Pt4Ag2Se3S3 (P3m1)

This crystal was modelled from Pt2AgSe3 (P-3m1; itself a constructed crystal) by replacing 50% of the Se by S in an ordered pattern.

Our DFT code relaxed the cell in r2SCAN, with our DFT code's soft PAW datasets, plane waves to 500 eV, Gaussian smearing of 0.02 eV. That geometry also served for G0W0@HSE06 (VASP).

Computing times, on virtual CPUs of a shared AMD EPYC server
Method | k-points | One run
r2SCAN (our DFT code) | 4×4×5 | 76 s on 1 CPU
r2SCAN (VASP) | 4×4×5 | not given
TPSS (VASP) | 4×4×5 | not given
B1WC (VASP) | 2×2×3 | not given
HSE06 (our DFT code) | 2×2×3 | 96 s on 1 CPU
G0W0@HSE06 (VASP) | 2×2×2 | not given
evGW0@r2SCAN (VASP) | 2×2×2 | not given
One run is the wall time to compute the 12-atom cell from scratch, at fixed geometry with those k-points, plus any analysis of its bands, orbitals and charges, which differs between methods. Semilocal runs correct the energies, forces and stresses of B1WC (VASP) and HSE06 (our DFT code) for a coarse k-mesh, and a single run's time leaves them out.

The G0W0@HSE06 k-mesh misses a band edge, which was reached by a step of 0.33 eV along the r2SCAN bands. Spin-orbit coupling is left out of the properties listed below, though the crystal holds Pt. The formation energy's elemental references include the S8 molecule.

The crystal is trigonal (P3m1). Its primitive cell in fractional coordinates:
a, b, c = 7.257, 7.257, 5.198 Å; α, β, γ = 90°, 90°, 120°
S 0.3479 0.174 0.7678
S 0.826 0.174 0.7678
S 0.826 0.6521 0.7678
Se 0.6565 0.8283 0.2372
Se 0.1717 0.8283 0.2372
Se 0.1717 0.3435 0.2372
Ag 0.6667 0.3333 0.3716
Ag 0.3333 0.6667 0.6451
Pt 0 0 0.987
Pt 0.5037 0.4963 0.9937
Pt 0.5037 0.0074 0.9937
Pt 0.9926 0.4963 0.9937

Band gap (eV): r2SCAN gives 0.37, G0W0@HSE06 gives 0.49
Formation energy (eV/atom): r2SCAN gives −0.401
Volume per atom (Å³): r2SCAN gives 19.76
Bulk modulus (GPa): r2SCAN gives 66

In r2SCAN the gap is indirect. The self-consistent evGW0@r2SCAN in the program VASP gives a band gap of 0.18 eV. The hybrid HSE06 in our DFT code disagrees on the band gap, giving 0.86 eV. The hybrid B1WC in the program VASP disagrees on the band gap, giving 0.86 eV.

At 0 K, PBEsol in our DFT code finds no imaginary vibration at the zone centre. Its r2SCAN energy of mixing from Pt2AgSe3 and Pt2AgS3 in the P-3m1 structure is +8 meV/atom.